Relaxed structures: P6/mmm YSi2(11-20) on P6/mmm NbAu2(10-10)

3 cells of YSi2(11-20) on 7 of NbAu2(10-10), with [1-100] along [1-21-6]; the film is strained by +4.3% and +1.6% in the plane and −3.0% along its normal. The learned potential PET-MAD placed the film on the substrate, for up to three pairs of terminations. DFT then relaxed up to 6 Å on each side of the interface, with the rest of the substrate held and the rest of the film rigid, and the same atoms of each slab alone.

The interface (42 Au, 21 Nb, 36 Si and 18 Y atoms), relaxed in r2SCAN+rVV10:
117
Lattice="-5.467 4.6504 0 -8.2005 -9.3007 0 0 0 35.84" pbc="T T F"
Au -12.29 -4.65 6.545
Au -9.557 -4.65 6.545
Au -6.823 -4.65 6.545
Au -9.557 0.001 6.545
Au -6.823 0.001 6.545
Au -4.09 0.001 6.545
Au -1.356 0.001 6.545
Au -9.562 -6.976 7.908
Au -6.829 -6.976 7.908
Au -9.562 -2.325 7.908
Au -6.829 -2.325 7.908
Au -4.096 -2.325 7.908
Au -6.829 2.325 7.908
Au -4.096 2.325 7.908
Nb -8.196 -9.296 9.192
Nb -10.929 -4.646 9.192
Nb -8.196 -4.646 9.192
Nb -5.462 -4.646 9.192
Nb -8.196 0.005 9.192
Nb -5.462 0.005 9.192
Nb -2.729 0.005 9.192
Au -9.568 -6.975 10.583
Au -6.835 -6.975 10.583
Au -9.568 -2.324 10.583
Au -6.835 -2.324 10.583
Au -4.101 -2.324 10.583
Au -6.835 2.326 10.583
Au -4.101 2.326 10.583
Au -12.301 -4.65 11.872
Au -9.567 -4.65 11.872
Au -6.834 -4.65 11.872
Au -4.1 -4.65 11.872
Au -6.834 0 11.872
Au -4.1 0 11.872
Au -1.367 0 11.872
Nb -5.455 2.347 13.119
Nb -8.229 -6.939 13.247
Nb -8.228 -2.359 13.228
Nb -5.459 -2.359 13.194
Nb -2.747 -2.313 13.2
Nb -10.904 -6.943 13.273
Nb -10.955 -2.351 13.26
Au -4.151 0.217 14.539
Au -1.353 0.151 14.545
Au -12.298 -4.869 14.63
Au -9.544 -4.605 14.578
Au -6.815 -4.477 14.62
Au -6.904 -0.26 14.569
Au -9.609 -0.198 14.661
Au -6.695 2.31 15.563
Au -4.145 -2.306 15.68
Au -6.838 -7.039 15.762
Au -9.674 -6.943 16.203
Au -8.601 -2.289 16.274
Nb -5.529 -0.168 16.9
Au -4.12 2.493 16.933
Nb -10.756 -4.221 17.015
Nb -2.711 -0.101 17.005
Nb -7.979 -4.977 17.108
Nb -8.236 0.512 17.262
Au -6.081 -2.968 17.714
Nb -5.371 -5.849 17.942
Nb -8.111 -8.807 18.039
Si -6.383 2.408 17.965
Si -3.907 -1.871 18.476
Si -7.637 -6.312 19.287
Si -11.381 -3.373 19.346
Y -10.731 -6.413 19.403
Y -8.402 -3.016 19.537
Si -2.153 -0.156 19.526
Si -9.067 -0.032 19.555
Y -5.581 0.127 19.813
Si -5.683 3.104 20.098
Si -5.964 -2.436 21.216
Si -8.614 -5.466 21.3
Si -10.524 -4.022 21.437
Si -7.795 -0.796 21.433
Y -8.232 -8.431 21.518
Y -5.583 -5.475 21.478
Y -2.911 -2.343 21.457
Si -3.263 0.862 21.471
Si -5.818 2.926 23.007
Si -5.183 -3.077 23.333
Si -11.531 -3.047 23.346
Y -11.018 -6.204 23.43
Si -7.861 -6.17 23.395
Y -8.322 -3.088 23.396
Si -2.24 -0.11 23.392
Si -8.851 0.023 23.366
Y -5.565 -0.029 23.411
Y -8.372 -8.483 25.321
Si -8.853 -5.375 25.328
Y -5.638 -5.383 25.321
Si -10.616 -3.841 25.325
Si -6.12 -2.275 25.328
Y -2.905 -2.282 25.321
Si -7.882 -0.741 25.325
Si -3.386 0.826 25.328
Si -5.149 2.36 25.325
Si -7.918 -6.141 27.304
Si -11.549 -3.076 27.303
Si -5.184 -3.041 27.304
Si -8.815 0.024 27.303
Si -2.451 0.059 27.304
Si -6.082 3.124 27.303
Y -11.107 -6.156 27.378
Y -8.373 -3.056 27.378
Y -5.64 0.044 27.378
Y -8.375 -8.479 29.071
Y -5.641 -5.379 29.071
Y -2.908 -2.278 29.071
Si -8.783 -5.422 29.36
Si -10.694 -3.787 29.365
Si -6.05 -2.321 29.36
Si -7.961 -0.687 29.365
Si -3.316 0.779 29.36
Si -5.227 2.413 29.365

The strained slab of P6/mmm YSi2(11-20) alone (36 Si and 18 Y atoms), relaxed in r2SCAN+rVV10:
54
Lattice="-5.467 4.6504 0 -8.2005 -9.3007 0 0 0 23.04" pbc="T T F"
Si -7.861 -6.198 6.506
Si -11.462 -3.172 6.505
Si -5.129 -3.097 6.506
Si -8.729 -0.071 6.505
Si -2.395 0.002 6.506
Si -5.995 3.029 6.505
Y -11.028 -6.237 6.754
Y -8.295 -3.136 6.754
Y -5.562 -0.035 6.754
Y -8.295 -8.562 8.509
Si -8.748 -5.465 8.545
Y -5.561 -5.461 8.509
Si -10.578 -3.908 8.543
Si -6.015 -2.364 8.545
Y -2.828 -2.361 8.509
Si -7.845 -0.808 8.543
Si -3.282 0.736 8.544
Si -5.111 2.292 8.543
Si -7.822 -6.249 10.538
Si -11.503 -3.127 10.538
Si -5.088 -3.148 10.538
Si -8.769 -0.027 10.538
Si -2.355 -0.048 10.538
Si -6.036 3.074 10.538
Y -11.029 -6.237 10.557
Y -8.295 -3.137 10.557
Y -5.562 -0.037 10.557
Y -8.297 -8.563 12.49
Si -8.779 -5.456 12.497
Y -5.564 -5.463 12.49
Si -10.541 -3.922 12.494
Si -6.046 -2.355 12.497
Y -2.83 -2.363 12.49
Si -7.808 -0.821 12.494
Si -3.312 0.745 12.497
Si -5.074 2.279 12.494
Y -11.033 -6.237 14.547
Si -7.844 -6.222 14.472
Si -11.475 -3.157 14.472
Y -8.299 -3.137 14.547
Si -5.11 -3.122 14.472
Si -8.741 -0.057 14.472
Y -5.566 -0.036 14.547
Si -2.377 -0.021 14.472
Si -6.008 3.044 14.472
Y -8.301 -8.56 16.24
Y -5.567 -5.46 16.24
Y -2.834 -2.359 16.24
Si -8.709 -5.503 16.529
Si -10.62 -3.868 16.534
Si -5.976 -2.402 16.529
Si -7.887 -0.768 16.534
Si -3.242 0.698 16.529
Si -5.153 2.332 16.534

The interface (42 Au, 21 Nb, 36 Si and 18 Y atoms), relaxed in r2SCAN+rVV10:
117
Lattice="-5.467 4.6504 0 -8.2005 -9.3007 0 0 0 35.84" pbc="T T F"
Au -9.563 -6.98 6.633
Au -6.829 -6.98 6.633
Au -9.563 -2.33 6.633
Au -6.829 -2.33 6.633
Au -4.096 -2.33 6.633
Au -6.829 2.32 6.633
Au -4.096 2.32 6.633
Nb -10.933 -4.651 8.005
Nb -8.2 -4.651 8.005
Nb -5.466 -4.651 8.005
Nb -8.2 -0.001 8.005
Nb -5.466 -0.001 8.005
Nb -2.733 -0.001 8.005
Nb -5.466 4.649 8.005
Au -9.564 -6.977 9.348
Au -6.83 -6.977 9.348
Au -9.564 -2.327 9.348
Au -6.83 -2.327 9.348
Au -4.097 -2.327 9.348
Au -6.83 2.323 9.348
Au -4.097 2.323 9.348
Au -12.3 -4.652 10.666
Au -9.567 -4.652 10.666
Au -6.833 -4.652 10.666
Au -9.567 -0.002 10.666
Au -6.833 -0.002 10.666
Au -4.1 -0.002 10.666
Au -1.366 -0.002 10.666
Nb -8.2 -6.976 12.002
Nb -10.934 -2.325 12.002
Nb -8.2 -2.325 12.002
Nb -5.467 -2.325 12.002
Nb -2.733 -2.325 12.002
Nb -5.467 2.325 12.002
Nb -2.734 2.325 12.002
Au -12.302 -4.572 13.343
Au -9.56 -4.608 13.325
Au -1.374 -0.04 13.312
Au -6.824 -4.722 13.357
Au -4.08 -4.557 13.377
Au -4.117 -0.1 13.352
Au -6.84 0.011 13.356
Au -9.527 -6.972 14.586
Au -4.128 2.326 14.602
Au -9.57 -2.29 14.697
Au -6.833 -2.343 14.678
Au -6.896 2.32 14.766
Au -6.827 -6.976 14.961
Au -4.115 -2.333 15.027
Nb -10.953 -4.77 15.877
Nb -5.459 -4.682 15.93
Nb -0.038 -0.03 15.888
Nb -5.448 0.076 15.916
Nb -2.708 0.142 15.87
Nb -8.254 -4.58 15.988
Nb -8.182 -0.12 16.166
Au -9.431 -6.864 17.297
Au -9.974 -2.692 17.392
Au -6.452 -2.126 17.375
Au -4.059 2.422 17.354
Au -6.811 1.95 17.537
Au -3.709 -1.39 17.913
Si -6.759 -4.598 18.123
Au -12.658 -3.716 18.263
Si -9.745 -0.261 18.328
Si -1.798 0.215 18.373
Si -5.481 3.478 19.178
Si -5.015 -2.709 19.419
Y -10.562 -5.381 19.507
Si -11.224 -2.216 19.537
Y -5.228 0.487 19.493
Y -8.124 -2.419 19.693
Si -7.693 -5.332 20.182
Si -2.789 1.323 20.967
Y -2.465 -1.688 21.178
Si -7.578 0.011 21.166
Si -4.661 2.886 21.296
Y -7.945 -7.997 21.356
Si -5.843 -1.68 21.363
Y -5.14 -4.757 21.457
Si -10.189 -3.255 21.482
Si -7.73 -5.415 22.93
Si -2.091 0.628 23.136
Si -4.662 -2.435 23.243
Si -5.761 3.72 23.237
Y -10.726 -5.61 23.319
Si -11.342 -2.354 23.332
Si -8.386 0.641 23.258
Y -5.197 0.636 23.276
Y -7.952 -2.433 23.363
Y -7.912 -7.94 25.208
Si -8.394 -4.832 25.215
Y -5.179 -4.839 25.208
Si -10.156 -3.298 25.212
Si -5.66 -1.731 25.215
Y -2.446 -1.739 25.208
Si -7.423 -0.197 25.212
Si -2.927 1.369 25.215
Si -4.689 2.903 25.212
Si -7.458 -5.598 27.19
Si -11.09 -2.533 27.19
Si -4.725 -2.498 27.19
Si -8.356 0.567 27.19
Si -1.992 0.602 27.19
Si -5.623 3.668 27.19
Y -10.648 -5.613 27.265
Y -7.914 -2.513 27.265
Y -5.181 0.588 27.265
Y -7.916 -7.936 28.958
Y -5.182 -4.836 28.958
Y -2.449 -1.735 28.958
Si -8.324 -4.879 29.247
Si -5.591 -1.778 29.247
Si -2.857 1.322 29.247
Si -10.235 -3.244 29.252
Si -7.502 -0.144 29.252
Si -4.768 2.956 29.252

The interface (42 Au, 21 Nb, 36 Si and 18 Y atoms), relaxed in r2SCAN+rVV10:
117
Lattice="-5.467 4.6504 0 -8.2005 -9.3007 0 0 0 35.84" pbc="T T F"
Nb -10.932 -6.969 6.732
Nb -8.198 -6.969 6.732
Nb -10.932 -2.319 6.732
Nb -8.198 -2.319 6.732
Nb -5.465 -2.319 6.732
Nb -2.732 -2.319 6.732
Nb -5.465 2.332 6.732
Au -12.302 -4.644 7.524
Au -9.568 -4.644 7.524
Au -6.835 -4.644 7.524
Au -4.101 -4.644 7.524
Au -6.835 0.007 7.524
Au -4.101 0.007 7.524
Au -1.368 0.007 7.524
Au -9.564 -6.971 9.165
Au -6.831 -6.971 9.165
Au -9.564 -2.321 9.165
Au -6.831 -2.321 9.165
Au -4.097 -2.321 9.165
Au -6.831 2.33 9.165
Au -4.097 2.33 9.165
Nb -8.2 -9.299 10.47
Nb -10.933 -4.649 10.47
Nb -8.2 -4.649 10.47
Nb -5.466 -4.649 10.47
Nb -8.2 0.002 10.47
Nb -5.466 0.002 10.47
Nb -2.733 0.002 10.47
Au -9.567 -6.976 11.815
Au -6.834 -6.975 11.815
Au -9.567 -2.325 11.815
Au -6.834 -2.325 11.815
Au -4.1 -2.325 11.815
Au -6.834 2.325 11.815
Au -4.1 2.325 11.815
Au -12.308 -4.655 13.113
Au -6.863 -4.643 13.142
Au -4.112 -4.636 13.142
Au -6.82 0.002 13.129
Au -4.082 -0.005 13.12
Au -9.585 -4.646 13.338
Au -1.36 -0.023 13.368
Nb -11.013 -2.305 14.395
Nb -8.147 -2.259 14.422
Nb -8.16 -6.989 14.464
Nb -2.76 -2.371 14.472
Nb -5.468 -2.319 14.524
Nb -5.406 2.342 14.48
Nb -2.787 2.28 14.462
Au -12.231 -4.651 15.801
Au -6.992 -4.475 15.843
Au -9.623 -0.26 15.831
Au -3.959 -0.144 15.807
Au -6.799 0.25 15.816
Au -9.601 -5.665 16.524
Au -1.291 0.76 16.538
Au -9.634 -3.008 16.685
Au -6.779 2.678 17.023
Au -7.053 -6.866 17.1
Au -4.121 -2.527 17.1
Au -6.923 -2.056 17.125
Au -3.865 2.191 17.103
Au -9.605 -1.082 18.561
Si -10.034 -4.085 18.962
Si -7.093 -0.527 19.023
Si -0.785 -0.472 18.962
Y -4.058 -0.394 19.071
Y -6.621 -3.994 19.214
Si -3.416 -3.499 19.167
Si -6.196 -7.027 19.292
Y -9.434 -6.909 19.267
Si -4.526 2.601 19.299
Si -8.941 -4.53 21.047
Si -6.294 -1.44 21.053
Si -1.767 0.054 21.073
Si -7.204 -6.134 21.198
Y -12.155 -4.564 21.247
Si -4.487 -2.967 21.172
Y -6.733 1.666 21.151
Si -3.483 1.664 21.155
Y -9.374 -1.497 21.379
Si -9.877 -3.84 23.126
Si -3.457 -3.811 23.125
Si -7.097 -0.672 23.13
Y -3.969 -0.687 23.147
Si -0.756 -0.7 23.099
Y -9.405 -6.914 23.16
Si -6.175 -6.918 23.167
Y -6.683 -3.808 23.179
Si -4.437 2.401 23.159
Si -7.151 -6.127 25.099
Y -12.137 -4.585 25.092
Si -8.914 -4.593 25.096
Si -4.418 -3.027 25.099
Y -9.403 -1.485 25.092
Si -6.181 -1.493 25.096
Si -1.684 0.073 25.099
Y -6.67 1.616 25.092
Si -3.447 1.607 25.096
Y -9.405 -6.909 27.149
Si -6.216 -6.894 27.075
Si -9.847 -3.829 27.074
Y -6.672 -3.808 27.149
Si -3.483 -3.793 27.075
Si -7.114 -0.728 27.074
Y -3.938 -0.708 27.149
Si -0.749 -0.693 27.075
Si -4.38 2.372 27.074
Y -12.14 -4.581 28.842
Y -9.407 -1.481 28.842
Y -6.673 1.619 28.842
Si -7.082 -6.174 29.131
Si -8.993 -4.54 29.136
Si -4.348 -3.074 29.131
Si -6.259 -1.44 29.136
Si -1.615 0.026 29.131
Si -3.526 1.661 29.136
